Relaxed point defects in CaSnN2 (R-3m)

Each is one defect in a periodic cell, named by the atoms that it adds and removes. Nearby atoms may have rearranged, and its site needn't be the most stable one. Unless it was free, the lattice is the bulk crystal's, which may come from another functional.

N in place of one Ca atom (Ca14N31Sn15, charge +1), loosely relaxed in r2SCAN+rVV10:
60
Lattice="4.9503 -8.5742 0 -3.3002 -7.6215 5.4954 -8.2506 -0.9527 -5.4954" pbc="T T T"
N -3.316 -9.134 -4.821
N -4.45 -8.715 -4.226
N -2.181 -8.722 -4.217
N -5.005 -2.847 -3.962
N -6.569 -5.772 -3.924
N -3.316 -5.697 -3.934
N -8.245 -3 -3.824
Sn -4.951 -4.769 -2.755
Sn -4.898 -10.605 -2.693
Sn -1.694 -10.607 -2.695
Sn -8.279 -4.814 -2.717
Sn -6.727 -7.562 -2.65
Sn -3.296 -7.553 -2.64
N -6.524 -9.495 -1.651
N -3.293 -9.546 -1.564
N -0.059 -9.489 -1.647
N -4.966 -6.704 -1.566
N -1.617 -6.691 -1.573
N -3.295 -3.806 -1.563
N -4.973 -12.418 -1.494
N -8.284 -6.675 -1.504
N -6.57 -3.856 -1.503
Ca -5.028 -14.314 -0.015
Ca -3.304 -11.465 0.036
Ca -6.634 -11.42 -0.008
Ca 0.03 -11.426 -0.019
Ca -8.402 -8.581 -0.008
Ca -4.965 -8.581 0.026
Ca -1.625 -8.577 0.017
Ca 1.796 -8.581 -0.013
Ca -6.606 -5.718 0.039
Ca -3.28 -5.676 0.018
Ca 0.021 -5.689 0.023
Ca -1.57 -2.747 -0.027
N -0.02 -13.327 1.525
N -4.966 -10.497 1.5
N -1.649 -10.495 1.496
N 1.694 -10.465 1.533
N -6.698 -7.616 1.504
N -3.305 -7.619 1.505
N 0.083 -7.615 1.507
N -1.635 -4.773 1.535
N -3.34 -13.383 1.561
Sn -4.954 -12.353 2.731
Sn 1.651 -12.392 2.717
Sn -1.62 -12.338 2.738
Sn -6.617 -9.522 2.694
Sn 0.019 -9.52 2.693
Sn -3.161 -15.158 2.849
Sn -3.301 -9.495 2.751
Sn -4.891 -6.672 2.779
Sn -1.714 -6.684 2.774
N -5.011 -8.594 3.821
N -1.582 -8.596 3.826
N 1.649 -14.226 3.862
N -3.287 -11.427 3.919
N 0.009 -11.41 3.924
N -1.601 -14.272 3.975
Ca 0.049 -13.33 5.454
Ca -1.717 -10.374 5.47

N in place of one Ca atom (Ca14N31Sn15, charge +3), loosely relaxed in r2SCAN+rVV10:
60
Lattice="4.9503 -8.5742 0 -3.3002 -7.6215 5.4954 -8.2506 -0.9527 -5.4954" pbc="T T T"
N -3.291 -8.92 -4.734
N -4.46 -8.927 -4.629
N -4.997 -2.867 -3.958
N -6.56 -5.761 -3.898
N -3.316 -5.849 -3.904
N -8.247 -2.963 -3.819
Sn -4.938 -10.645 -2.674
Sn -1.669 -10.647 -2.676
Sn -6.75 -7.563 -2.65
Sn -8.287 -4.81 -2.715
Sn -4.965 -4.765 -2.732
Sn -3.289 -7.406 -2.43
N -0.088 -9.49 -1.66
N -3.302 -9.421 -1.738
N -6.511 -9.495 -1.645
N -3.298 -3.827 -1.576
N -4.957 -12.402 -1.471
N -8.278 -6.674 -1.498
N -5.002 -6.67 -1.512
N -1.582 -6.656 -1.516
N -6.588 -3.85 -1.486
Ca -8.284 -8.636 -0.075
Ca 1.671 -8.63 -0.082
Ca -4.983 -14.282 -0.042
Ca -6.631 -11.458 0.014
Ca 0.022 -11.444 -0.002
Ca 0.03 -5.675 0.045
Ca -1.574 -2.743 -0.02
Ca -3.299 -11.455 0.055
Ca -4.977 -8.573 0.059
Ca -1.62 -8.565 0.054
Ca -6.616 -5.714 0.067
Ca -3.282 -5.634 0.104
N -5.424 -16.52 0.948
N -4.979 -10.514 1.493
N -1.651 -10.491 1.497
N 1.69 -10.463 1.541
N -6.704 -7.629 1.512
N -3.308 -7.616 1.514
N 0.087 -7.62 1.512
N -3.351 -13.375 1.576
N -0.029 -13.322 1.554
N -1.634 -4.754 1.561
Sn 1.638 -12.4 2.738
Sn -6.609 -9.538 2.688
Sn 0.007 -9.527 2.695
Sn -3.144 -15.153 2.843
Sn -4.918 -12.33 2.759
Sn -1.62 -12.328 2.751
Sn -3.292 -9.49 2.763
Sn -4.89 -6.674 2.799
Sn -1.717 -6.683 2.794
N -5.009 -8.602 3.822
N -1.587 -8.59 3.838
N 1.654 -14.229 3.887
N -3.281 -11.418 3.93
N 0.014 -11.399 3.937
N -1.609 -14.278 3.984
Ca 0.011 -13.299 5.421
Ca -1.716 -10.372 5.471

N in place of one Ca atom (Ca14N31Sn15, charge -1, atomic moments summing to 1.4 μB), loosely relaxed in r2SCAN+rVV10:
60
Lattice="4.9503 -8.5742 0 -3.3002 -7.6215 5.4954 -8.2506 -0.9527 -5.4954" pbc="T T T"
N -4.956 -2.875 -3.972
N -3.301 -5.761 -3.941
N -6.566 -5.748 -3.948
N -4.818 -8.666 -3.847
N -1.6 -8.552 -3.838
N -8.237 -2.921 -3.846
Sn -1.658 -10.478 -2.764
Sn -4.938 -4.788 -2.759
Sn -4.899 -10.592 -2.657
Sn -6.66 -7.598 -2.691
Sn -3.178 -7.601 -2.654
Sn -8.238 -4.787 -2.74
N -6.565 -9.521 -1.578
N -4.933 -6.711 -1.571
N -3.271 -3.825 -1.577
N -4.947 -12.435 -1.505
N 0.037 -9.551 -1.544
N -3.274 -9.54 -1.509
N -8.255 -6.677 -1.539
N -1.608 -6.644 -1.496
N -6.56 -3.844 -1.541
Ca 1.701 -8.609 -0.083
Ca -5.047 -14.434 0.004
Ca -6.604 -11.453 -0.007
Ca -3.281 -11.48 0.013
Ca 0.028 -11.444 -0.04
Ca -8.376 -8.582 0.007
Ca -4.949 -8.585 0.012
Ca -1.606 -8.589 0.014
Ca -6.602 -5.732 0.018
Ca -3.273 -5.687 0.009
Ca 0.032 -5.698 -0.004
Ca -1.556 -2.722 -0.022
N 3.897 -7.919 0.446
N -0.016 -13.331 1.5
N -4.945 -10.529 1.484
N -1.634 -10.497 1.507
N 1.693 -10.467 1.541
N -6.62 -7.626 1.498
N -3.281 -7.625 1.499
N 0.067 -7.615 1.521
N -1.605 -4.743 1.498
N -3.307 -13.355 1.552
Sn -3.255 -15.252 2.745
Sn -4.924 -12.374 2.736
Sn -1.631 -12.377 2.719
Sn 1.668 -12.39 2.685
Sn -6.594 -9.547 2.689
Sn -3.283 -9.506 2.742
Sn 0.024 -9.528 2.716
Sn -1.679 -6.681 2.746
Sn -4.905 -6.695 2.765
N 1.673 -14.209 3.793
N -4.991 -8.635 3.789
N -1.592 -8.592 3.846
N -1.621 -14.292 3.931
N -3.269 -11.42 3.929
N 0.014 -11.421 3.917
Ca 0.034 -13.317 5.406
Ca -1.697 -10.378 5.481

N in place of one Ca atom (Ca14N31Sn15, charge -3), loosely relaxed in r2SCAN+rVV10:
60
Lattice="4.9503 -8.5742 0 -3.3002 -7.6215 5.4954 -8.2506 -0.9527 -5.4954" pbc="T T T"
Ca -4.929 -6.731 -5.452
N -6.612 -5.713 -3.906
N -3.317 -5.711 -3.898
N -8.254 -2.904 -3.859
N -4.979 -2.871 -3.938
N -1.561 -8.555 -3.744
N -5.047 -8.55 -3.719
Sn -3.301 -7.664 -2.78
Sn -4.924 -10.479 -2.726
Sn -1.673 -10.48 -2.738
Sn -6.623 -7.635 -2.669
Sn 0.023 -7.639 -2.676
Sn -8.266 -4.776 -2.731
Sn -4.963 -4.786 -2.713
Sn -1.65 -4.784 -2.732
N -4.956 -12.396 -1.517
N -6.663 -9.568 -1.479
N -3.289 -9.554 -1.497
N 0.08 -9.557 -1.487
N -8.271 -6.688 -1.542
N -4.948 -6.644 -1.48
N -1.628 -6.644 -1.483
N -6.584 -3.822 -1.51
N -3.281 -3.814 -1.541
N -6.687 -15.851 -0.407
Ca -5.044 -14.422 0.027
Ca -6.634 -11.46 0.002
Ca -3.314 -11.481 0.019
Ca 0.033 -11.427 -0.01
Ca -8.486 -8.569 0.008
Ca -4.985 -8.608 -0.025
Ca -1.601 -8.608 -0.025
Ca 1.948 -8.54 0.002
Ca -6.633 -5.73 0.018
Ca -3.288 -5.722 -0.002
Ca 0.033 -5.721 0.01
Ca -1.573 -2.764 -0.014
Ca 1.594 -2.786 0.003
N -3.302 -7.698 1.43
N -0.018 -13.336 1.496
N -4.962 -10.542 1.51
N -1.648 -10.53 1.509
N -6.642 -7.637 1.501
N 0.043 -7.636 1.509
N -1.632 -4.744 1.499
N -3.308 -13.362 1.583
N 1.672 -10.489 1.552
Sn -1.632 -12.4 2.742
Sn 1.661 -12.387 2.727
Sn -6.614 -9.554 2.722
Sn -3.292 -9.529 2.737
Sn 0.021 -9.55 2.729
Sn -4.965 -6.753 2.672
Sn -1.629 -6.753 2.674
N 1.651 -14.449 3.763
N -4.985 -8.654 3.803
N -1.595 -8.647 3.818
N -1.611 -14.309 3.945
N -0.018 -11.441 3.943
N -3.283 -11.44 3.953

N in place of one Ca atom (Ca14N31Sn15, charge -5), loosely relaxed in r2SCAN+rVV10:
60
Lattice="4.9503 -8.5742 0 -3.3002 -7.6215 5.4954 -8.2506 -0.9527 -5.4954" pbc="T T T"
N -5.018 -2.877 -3.962
N -1.624 -8.556 -3.871
N -3.337 -5.784 -3.944
N -6.581 -5.72 -3.921
N -4.987 -8.521 -3.788
N -8.219 -2.929 -3.781
Sn -4.889 -10.464 -2.758
Sn -4.955 -4.79 -2.76
Sn -1.67 -10.461 -2.736
Sn -3.284 -7.652 -2.738
Sn -6.58 -7.639 -2.674
Sn 0.035 -7.637 -2.723
Sn -8.228 -4.766 -2.687
N -0.023 -9.545 -1.559
N -3.269 -3.798 -1.586
N -4.94 -12.413 -1.494
N -6.544 -9.552 -1.512
N -3.28 -9.528 -1.484
N -8.221 -6.65 -1.514
N -1.636 -6.676 -1.543
N -4.922 -6.646 -1.476
N -6.551 -3.822 -1.494
N -1.121 -0.882 -0.69
Ca -6.695 -11.499 -0.085
Ca 0.069 -11.422 -0.053
Ca -3.244 -5.645 -0.062
Ca -5.01 -14.394 0.023
Ca -8.326 -8.556 0.025
Ca 3.341 -5.866 -0.013
Ca 0.049 -5.774 0.034
Ca -6.593 -5.691 0.011
Ca -1.569 -2.885 0.039
Ca 1.524 -2.718 -0.015
Ca -3.315 -11.405 0.079
Ca -4.908 -8.602 0.1
Ca -1.618 -8.585 0.064
Ca 1.843 -8.599 0.055
N -5.189 -10.682 1.363
N -1.476 -10.558 1.449
N -6.66 -7.584 1.422
N -3.211 -7.38 1.405
N -3.312 -13.346 1.523
N 0.013 -13.294 1.492
N 0.068 -7.617 1.541
N 1.7 -10.505 1.583
N -1.575 -4.75 1.57
Sn -6.616 -9.568 2.626
Sn -4.899 -6.566 2.639
Sn -4.928 -12.37 2.715
Sn 1.691 -12.377 2.743
Sn 0.046 -9.542 2.711
Sn -1.655 -12.344 2.752
Sn -1.644 -6.675 2.758
Sn -3.273 -9.402 2.969
N -5.342 -8.275 3.72
N -1.634 -14.246 3.911
N 1.676 -14.213 3.867
N -0.025 -11.472 3.945
N -1.379 -8.545 3.902
N -3.28 -11.632 4.04

N in place of one Ca atom (Ca14N31Sn15, charge +2, atomic moments summing to 0.7 μB), loosely relaxed in r2SCAN+rVV10:
60
Lattice="4.9503 -8.5742 0 -3.3002 -7.6215 5.4954 -8.2506 -0.9527 -5.4954" pbc="T T T"
N -3.311 -9.013 -4.795
N -4.463 -8.754 -4.339
N -2.168 -8.747 -4.29
N -5 -2.863 -3.961
N -6.571 -5.769 -3.922
N -3.317 -5.771 -3.918
N -8.249 -2.975 -3.826
Sn -4.921 -10.626 -2.686
Sn -1.678 -10.632 -2.691
Sn -6.741 -7.56 -2.651
Sn -8.277 -4.809 -2.722
Sn -4.961 -4.776 -2.749
Sn -3.283 -7.51 -2.57
N -0.072 -9.492 -1.654
N -6.519 -9.492 -1.649
N -3.295 -9.489 -1.638
N -4.968 -6.709 -1.565
N -1.606 -6.693 -1.567
N -3.294 -3.822 -1.575
N -4.96 -12.408 -1.49
N -8.278 -6.672 -1.506
N -6.574 -3.854 -1.495
Ca -5.006 -14.303 -0.029
Ca -3.3 -11.458 0.04
Ca -6.635 -11.434 -0.002
Ca 0.035 -11.432 -0.01
Ca -8.365 -8.6 -0.023
Ca -4.975 -8.581 0.032
Ca -1.619 -8.572 0.03
Ca 1.751 -8.596 -0.038
Ca -6.608 -5.716 0.047
Ca -3.281 -5.666 0.043
Ca 0.02 -5.687 0.025
Ca -1.574 -2.755 -0.023
N -0.021 -13.329 1.538
N -4.978 -10.507 1.501
N -1.648 -10.491 1.499
N 1.694 -10.461 1.535
N -6.7 -7.624 1.508
N -3.31 -7.619 1.508
N 0.084 -7.618 1.511
N -1.636 -4.765 1.55
N -3.344 -13.386 1.565
Sn -4.938 -12.35 2.737
Sn 1.643 -12.394 2.72
Sn -1.619 -12.333 2.737
Sn -6.614 -9.529 2.694
Sn 0.013 -9.521 2.697
Sn -3.147 -15.161 2.848
Sn -3.298 -9.492 2.757
Sn -4.888 -6.679 2.786
Sn -1.719 -6.69 2.783
N -4.998 -8.594 3.833
N -1.593 -8.59 3.844
N 1.653 -14.232 3.873
N -3.286 -11.43 3.917
N 0.012 -11.403 3.928
N -1.603 -14.273 3.974
Ca 0.031 -13.315 5.439
Ca -1.719 -10.384 5.471

N in place of one Ca atom (Ca14N31Sn15, charge -2, atomic moments summing to 0.7 μB), loosely relaxed in r2SCAN+rVV10:
60
Lattice="4.9503 -8.5742 0 -3.3002 -7.6215 5.4954 -8.2506 -0.9527 -5.4954" pbc="T T T"
N -6.584 -5.707 -3.956
N -4.95 -2.874 -3.973
N -3.304 -5.764 -3.941
N -4.856 -8.669 -3.796
N -1.59 -8.557 -3.837
N -8.219 -2.93 -3.829
Sn -1.65 -10.479 -2.758
Sn -4.938 -4.79 -2.755
Sn -4.882 -10.56 -2.667
Sn -6.619 -7.619 -2.737
Sn -3.199 -7.63 -2.668
Sn -8.234 -4.789 -2.74
N -8.242 -6.682 -1.553
N -3.267 -3.819 -1.577
N -4.945 -12.43 -1.508
N 0.045 -9.553 -1.547
N -6.583 -9.531 -1.544
N -3.242 -9.55 -1.466
N -4.919 -6.693 -1.543
N -1.613 -6.647 -1.505
N -6.548 -3.844 -1.529
Ca 1.719 -8.585 -0.068
Ca -5.054 -14.447 0.001
Ca -6.605 -11.466 -0.014
Ca -3.281 -11.482 0.009
Ca 0.035 -11.439 -0.037
Ca -8.368 -8.583 -0.007
Ca -4.949 -8.584 0.008
Ca -1.602 -8.59 0.013
Ca -6.597 -5.737 0.01
Ca -3.269 -5.683 0.006
Ca 0.024 -5.688 -0.005
Ca -1.538 -2.677 -0.014
N 3.824 -7.923 0.428
N -3.313 -13.353 1.542
N -0.013 -13.332 1.497
N -4.945 -10.535 1.477
N -1.636 -10.501 1.511
N 1.686 -10.467 1.536
N -6.622 -7.624 1.489
N -3.285 -7.621 1.502
N 0.029 -7.612 1.516
N -1.606 -4.73 1.489
Sn -3.256 -15.252 2.742
Sn -4.932 -12.379 2.735
Sn -1.626 -12.382 2.719
Sn 1.673 -12.382 2.686
Sn -6.594 -9.544 2.681
Sn -3.286 -9.505 2.737
Sn 0.03 -9.53 2.721
Sn -1.667 -6.681 2.739
Sn -4.904 -6.692 2.784
N 1.683 -14.207 3.787
N -4.997 -8.637 3.77
N -1.594 -8.598 3.842
N -1.642 -14.279 3.913
N -3.274 -11.417 3.925
N 0.012 -11.431 3.918
Ca 0.025 -13.374 5.443
Ca -1.686 -10.385 5.482

N in place of one Sn atom (Ca15N31Sn14, charge +1), loosely relaxed in r2SCAN+rVV10:
60
Lattice="4.9503 -8.5742 0 -3.3002 -7.6215 5.4954 -8.2506 -0.9527 -5.4954" pbc="T T T"
N -4.927 -8.587 -3.982
N -6.603 -5.69 -3.995
N -3.301 -5.708 -4.004
N -4.949 -2.854 -3.988
N -1.633 -8.566 -3.925
N -8.247 -2.841 -3.929
Sn -3.311 -7.664 -2.762
Sn -1.723 -4.906 -2.788
Sn -4.981 -4.773 -2.799
Sn -3.454 -1.897 -2.774
Sn -4.952 -10.455 -2.721
Sn -1.683 -10.471 -2.748
Sn -6.591 -7.632 -2.742
Sn 0.024 -7.608 -2.726
Sn -8.229 -4.764 -2.737
N -4.923 -6.664 -1.583
N -8.204 -6.63 -1.561
N -6.578 -3.79 -1.558
N -3.289 -3.809 -1.63
N -4.937 -12.368 -1.508
N -6.517 -9.509 -1.512
N -3.277 -9.522 -1.525
N 0.035 -9.497 -1.533
N -1.61 -6.661 -1.542
Ca -6.67 -11.448 -0.099
Ca -3.267 -5.667 -0.054
Ca -4.935 -14.312 -0.041
Ca 0.059 -11.427 -0.046
Ca 1.648 -8.559 0.039
Ca -8.174 -8.523 -0.018
Ca -6.576 -5.701 -0.049
Ca 0.005 -5.726 0.042
Ca -3.238 -11.39 0.067
Ca -1.696 -8.601 0.116
Ca -4.852 -8.537 0.077
Ca -1.686 -2.867 0.182
N -1.501 -10.576 1.444
N -3.282 -7.439 1.445
N 0.032 -13.322 1.493
N 0.037 -7.608 1.508
N -3.3 -13.312 1.574
N 1.664 -10.452 1.575
N -6.547 -7.621 1.598
N -1.621 -4.744 1.567
N -4.762 -10.371 1.946
Sn -1.551 -12.352 2.599
Sn -4.85 -6.605 2.602
Sn -0.099 -9.512 2.732
Sn -1.674 -6.749 2.739
Sn 1.678 -12.374 2.751
N -4.222 -10.056 3.18
N -3.543 -11.017 3.834
N -4.723 -8.978 3.832
N -1.633 -14.267 3.914
N 1.641 -14.306 3.944
N -0.026 -11.439 3.941
N -1.475 -8.473 4.02
Ca -1.681 -10.382 5.401
Ca -3.222 -7.672 5.407
Ca -0.011 -13.353 5.472

N in place of one Sn atom (Ca15N31Sn14, charge +3, atomic moments summing to 1.4 μB), loosely relaxed in r2SCAN+rVV10:
60
Lattice="4.9503 -8.5742 0 -3.3002 -7.6215 5.4954 -8.2506 -0.9527 -5.4954" pbc="T T T"
N -4.936 -8.592 -3.966
N -6.609 -5.694 -3.977
N -3.305 -5.709 -3.992
N -4.955 -2.853 -3.99
N -1.637 -8.57 -3.93
N -8.252 -2.845 -3.933
Sn -3.312 -7.658 -2.76
Sn -1.726 -4.906 -2.789
Sn -4.981 -4.778 -2.792
Sn -3.451 -1.902 -2.78
Sn -4.944 -10.465 -2.725
Sn -1.687 -10.472 -2.747
Sn -6.586 -7.622 -2.739
Sn 0.012 -7.61 -2.726
Sn -8.235 -4.753 -2.736
N -8.223 -6.65 -1.558
N -4.925 -6.67 -1.568
N -6.583 -3.791 -1.552
N -3.282 -3.8 -1.62
N -4.946 -12.37 -1.52
N -6.557 -9.516 -1.517
N -3.286 -9.521 -1.523
N 0.036 -9.504 -1.533
N -1.611 -6.655 -1.535
Ca -6.671 -11.461 -0.084
Ca 0.051 -11.44 -0.068
Ca -3.278 -5.669 -0.064
Ca -4.944 -14.304 -0.031
Ca -3.272 -11.409 0.031
Ca -4.883 -8.553 0.046
Ca 1.643 -8.554 0.041
Ca -8.184 -8.518 0.023
Ca -6.587 -5.706 -0.047
Ca 0.013 -5.734 0.042
Ca 3.291 -5.731 -0.01
Ca -1.665 -8.579 0.053
Ca -1.678 -2.865 0.158
N 0.025 -13.322 1.495
N -1.503 -10.539 1.491
N 0.028 -7.612 1.523
N -3.259 -7.469 1.49
N -1.633 -4.745 1.547
N -3.293 -13.298 1.589
N 1.653 -10.467 1.552
N -6.551 -7.629 1.598
N -4.745 -10.368 1.922
Sn -1.56 -12.392 2.644
Sn -4.886 -6.597 2.639
Sn 1.679 -12.373 2.746
Sn 0.015 -9.508 2.731
Sn -1.629 -6.655 2.728
N -4.193 -10.046 3.147
N -3.494 -10.99 3.802
N -4.664 -8.956 3.796
N -1.629 -14.287 3.921
N 1.642 -14.315 3.931
N -0.04 -11.431 3.928
N -1.482 -8.476 3.958
Ca -1.681 -10.428 5.45
Ca -3.261 -7.647 5.458

N in place of one Sn atom (Ca15N31Sn14, charge -1), loosely relaxed in r2SCAN+rVV10:
60
Lattice="4.9503 -8.5742 0 -3.3002 -7.6215 5.4954 -8.2506 -0.9527 -5.4954" pbc="T T T"
N -4.925 -8.582 -3.978
N -1.649 -8.576 -3.951
N -6.578 -5.719 -3.953
N -3.262 -5.674 -3.954
N -4.98 -2.865 -3.978
N -8.248 -2.85 -3.963
Sn -1.701 -10.48 -2.755
Sn -3.284 -7.645 -2.756
Sn -4.952 -4.783 -2.78
Sn -3.497 -1.903 -2.764
Sn -4.948 -10.479 -2.744
Sn -6.589 -7.636 -2.732
Sn 0.015 -7.614 -2.733
Sn -8.236 -4.771 -2.746
Sn -1.596 -4.847 -2.628
N -4.923 -6.661 -1.564
N -8.209 -6.632 -1.553
N -6.586 -3.789 -1.56
N -3.281 -3.82 -1.597
N -4.924 -12.362 -1.511
N -6.518 -9.518 -1.523
N -3.296 -9.532 -1.537
N -0.016 -9.517 -1.54
N -1.643 -6.736 -1.535
N 0.007 -4.061 -1.424
Ca -4.936 -14.283 -0.014
Ca -6.618 -11.42 -0.037
Ca 0.062 -11.44 -0.001
Ca 1.663 -8.61 0.021
Ca -8.192 -8.529 -0.014
Ca -4.881 -8.488 0.037
Ca -6.595 -5.664 -0.019
Ca -3.264 -5.657 -0.032
Ca -1.556 -2.937 -0.018
Ca -3.24 -11.37 0.093
Ca -1.711 -8.61 0.138
Ca 0.038 -5.81 0.072
N -3.315 -13.315 1.544
N -0.002 -13.285 1.536
N -1.502 -10.563 1.454
N 1.72 -10.483 1.531
N 0.039 -7.666 1.546
N -6.6 -7.573 1.54
N -3.314 -7.403 1.45
N -1.623 -4.748 1.575
N -4.882 -10.188 1.824
Sn -4.91 -6.556 2.618
Sn 1.674 -12.356 2.737
Sn -1.686 -12.278 2.739
Sn -0.1 -9.521 2.749
N -4.16 -9.54 2.779
Sn -1.695 -6.743 2.757
N -4.894 -8.868 3.693
N -1.584 -14.379 3.936
N 1.651 -14.289 3.958
N 0.039 -11.422 3.969
N -1.487 -8.472 4.038
Ca -1.703 -10.449 5.361
Ca -3.23 -7.665 5.391
Ca 0.004 -13.346 5.475

N in place of one Sn atom (Ca15N31Sn14, charge -3, atomic moments summing to 1.4 μB), loosely relaxed in r2SCAN+rVV10:
60
Lattice="4.9503 -8.5742 0 -3.3002 -7.6215 5.4954 -8.2506 -0.9527 -5.4954" pbc="T T T"
N -4.932 -8.58 -3.974
N -1.618 -8.572 -3.958
N -3.318 -5.754 -3.976
N -6.603 -5.719 -3.976
N -5.016 -2.875 -3.995
N -8.249 -2.849 -3.937
Sn -1.644 -10.495 -2.754
Sn -3.276 -7.62 -2.75
Sn -8.232 -4.769 -2.757
Sn -4.961 -4.782 -2.818
Sn -4.937 -10.482 -2.746
Sn -6.586 -7.641 -2.738
N -4.933 -12.39 -1.552
N -6.518 -9.523 -1.569
N -3.27 -9.537 -1.555
N 0.036 -9.544 -1.594
N -4.93 -6.673 -1.566
N -1.646 -6.722 -1.572
N -8.201 -6.627 -1.561
N -6.578 -3.812 -1.564
N -3.28 -3.804 -1.591
Ca -6.667 -11.454 -0.074
Ca -3.264 -5.69 -0.073
Ca -4.931 -14.271 -0.021
Ca 0.051 -11.44 -0.045
Ca 1.635 -8.589 0.015
Ca -11.452 -8.529 0.012
Ca -8.152 -8.537 0.003
Ca 0.012 -5.802 0.019
Ca -6.569 -5.692 -0.029
Ca -1.608 -2.953 -0.003
Ca -3.296 -11.366 0.109
Ca -4.858 -8.615 0.115
Ca -1.708 -8.616 0.113
N -5.127 -10.577 1.427
N -1.501 -10.561 1.433
N -3.29 -13.367 1.488
N 0.014 -13.311 1.511
N 1.699 -10.489 1.534
N -6.559 -7.611 1.534
N 0.027 -7.648 1.516
N -3.294 -7.431 1.456
N -1.625 -4.763 1.557
Sn -6.619 -9.605 2.622
Sn -4.896 -6.598 2.637
Sn 1.665 -12.377 2.719
Sn -4.897 -12.319 2.713
Sn -1.691 -12.314 2.705
Sn -0.074 -9.525 2.714
Sn -1.685 -6.743 2.744
Sn -3.281 -15.239 2.755
N -1.595 -14.349 3.908
N -0.014 -11.442 3.919
N 1.658 -14.277 3.955
N -3.299 -11.744 4.007
N -3.899 -9.162 3.99
N -5.044 -8.528 3.965
N -1.371 -8.415 4.017
Ca -1.833 -10.368 5.237
Ca -0.03 -13.332 5.457

N in place of one Sn atom (Ca15N31Sn14, charge -5), loosely relaxed in r2SCAN+rVV10:
60
Lattice="4.9503 -8.5742 0 -3.3002 -7.6215 5.4954 -8.2506 -0.9527 -5.4954" pbc="T T T"
N -4.943 -8.566 -3.958
N -1.637 -8.571 -3.959
N -3.327 -5.759 -3.992
N -6.602 -5.721 -3.966
N -4.994 -2.854 -3.961
N -8.239 -2.854 -3.884
Sn -1.637 -10.49 -2.75
Sn -3.288 -7.624 -2.752
Sn -8.227 -4.765 -2.761
Sn -4.958 -4.768 -2.823
Sn -4.933 -10.485 -2.734
Sn -6.589 -7.645 -2.729
Sn 0.005 -7.615 -2.743
N -6.496 -9.526 -1.554
N -0.041 -9.514 -1.562
N -4.928 -6.671 -1.56
N -1.669 -6.728 -1.579
N -8.191 -6.614 -1.558
N -3.287 -3.847 -1.6
N -4.942 -12.389 -1.536
N -3.282 -9.537 -1.538
N 0.005 -4.232 -1.52
N -6.567 -3.81 -1.546
Ca -6.702 -11.443 -0.06
Ca 0.071 -11.437 -0.056
Ca -3.256 -5.682 -0.058
Ca -1.616 -2.878 -0.07
Ca -4.936 -14.283 -0.028
Ca 1.645 -8.591 -0.027
Ca -11.521 -8.539 -0.025
Ca -8.161 -8.544 0.047
Ca 0.004 -5.797 0.034
Ca -6.557 -5.693 -0.025
Ca -3.292 -11.373 0.107
Ca -4.863 -8.612 0.123
Ca -1.699 -8.624 0.11
N -5.118 -10.596 1.405
N -1.482 -10.583 1.427
N -3.272 -7.436 1.434
N -3.297 -13.381 1.459
N 0.023 -13.335 1.524
N 0.051 -7.65 1.503
N -6.588 -7.571 1.488
N 1.692 -10.486 1.557
N -1.624 -4.756 1.558
Sn -1.681 -12.354 2.697
Sn 1.668 -12.39 2.72
Sn -4.892 -12.323 2.703
Sn -6.541 -9.569 2.685
Sn -0.043 -9.53 2.698
Sn -1.679 -6.757 2.739
Sn -4.895 -6.687 2.683
N -1.626 -14.337 3.908
N -0.024 -11.445 3.917
N 1.675 -14.261 3.951
N -5.021 -8.508 4.047
N -1.253 -8.377 3.988
N -3.823 -9.174 4.061
Ca -2.009 -10.266 5.06
Ca -0.053 -13.322 5.445

N in place of one Sn atom (Ca15N31Sn14, charge -7), loosely relaxed in r2SCAN+rVV10:
60
Lattice="4.9503 -8.5742 0 -3.3002 -7.6215 5.4954 -8.2506 -0.9527 -5.4954" pbc="T T T"
N -4.991 -8.61 -3.975
N -1.648 -8.576 -3.983
N -3.515 -5.853 -4.044
N -8.252 -2.847 -3.967
N -6.644 -5.738 -3.918
N -5.034 -2.877 -3.941
Sn -4.957 -10.486 -2.759
Sn -3.283 -7.607 -2.781
Sn -4.935 -4.766 -2.778
Sn -1.663 -10.469 -2.745
Sn -6.612 -7.63 -2.745
Sn 0.02 -7.618 -2.714
Sn -8.253 -4.75 -2.744
N -6.579 -9.511 -1.587
N -3.311 -9.535 -1.634
N -0.046 -9.532 -1.568
N -4.933 -6.641 -1.579
N -4.944 -12.388 -1.529
N -1.661 -6.779 -1.513
N -8.218 -6.632 -1.512
N -6.626 -3.801 -1.547
N -3.404 -3.777 -1.465
N -1.802 -0.872 -1.423
N 0.167 -4.04 -1.279
Ca -3.242 -5.633 -0.052
Ca -1.554 -2.846 -0.144
Ca -6.644 -11.449 0.022
Ca 0.021 -11.412 -0.013
Ca 1.546 -8.603 0.032
Ca -4.907 -8.454 -0.023
Ca -0.06 -5.836 0.043
Ca 3.219 -5.759 -0.043
Ca -6.504 -5.686 0.004
Ca -4.944 -14.239 0.083
Ca -3.345 -11.457 0.143
Ca -8.153 -8.557 0.063
Ca -2.021 -8.756 0.378
N -5.228 -10.278 1.162
N -3.961 -9.813 1.413
N -3.097 -13.504 1.479
N -1.359 -10.639 1.538
N -3.251 -7.193 1.527
N 0.033 -13.332 1.6
N 1.712 -10.493 1.559
N -0.047 -7.651 1.59
N -6.579 -7.58 1.562
N -1.605 -4.691 1.576
Sn 1.662 -12.388 2.738
Sn -4.782 -12.265 2.777
Sn -1.655 -12.344 2.779
Sn -6.545 -9.506 2.772
Sn -0.072 -9.538 2.796
Sn -4.901 -6.743 2.76
Sn -1.678 -6.701 2.824
N -1.647 -14.343 3.98
N 1.687 -14.249 4.043
N 0.052 -11.45 3.997
N -1.47 -8.466 4.094
Ca -1.668 -10.445 5.421
Ca -3.301 -7.681 5.385
